Relaxed crystal structures

Mn2Co2GaGe (Pmc21), relaxed in r2SCAN:
{"group": "Pmc2_1", "cell": {"a": 4.036, "b": 7.131, "c": 5.293}, "sites": [["Mn", "2a", 0, 0.007, 0], ["Mn", "2b", 0.5, 0.4961, 0.0237], ["Co", "2a", 0, 0.3164, 0.3091], ["Co", "2b", 0.5, 0.1743, 0.71], ["Ga", "2a", 0, 0.3442, 0.7845], ["Ge", "2b", 0.5, 0.1614, 0.2358]]}
